Relaxed surfaces of Te5Cu5Sb4 (Imm2)

Miller indices refer to the conventional cell with roughly a = 29.9 Å, b = 4.3 Å, c = 6.1 Å. A slab's termination, or an adsorbate's site, needn't be the most stable one. Unless it was free, the lattice is the bulk crystal's, which may come from another functional.

A (100) slab with F added as an adsorbate (Cu10FSb8Te10), relaxed in r2SCAN with the first 16 atoms held:
29
Lattice="4.2965 6.0963 0 -4.2965 6.0963 0 0 0 27.2602" pbc="T T F"
Te -2.148 8.239 5.817
Te 2.148 8.239 5.817
Cu 0 3.26 6.402
Cu 0 9.357 6.402
Sb 0 5.252 7.938
Sb 0 11.348 7.938
Sb -2.148 7.135 8.405
Sb 2.148 7.135 8.405
Te 0 3.915 10.409
Te 0 10.011 10.409
Cu -2.148 8.641 10.461
Cu 2.148 8.641 10.461
Cu 0 5.612 12.38
Te -2.148 6.992 12.38
Te 2.148 6.992 12.38
Cu 0 11.708 12.38
Te 0 3.949 14.335
Cu -2.183 8.654 14.309
Cu 2.183 8.654 14.309
Te 0 10.01 14.35
Sb -2.102 7.136 16.378
Sb 2.102 7.136 16.378
Sb 0 11.403 16.796
Sb 0 5.263 17.095
Cu 0 9.444 18.345
Cu 0 3.124 18.399
Te -2.111 8.285 18.936
Te 2.111 8.285 18.936
F 0 5.917 19.007
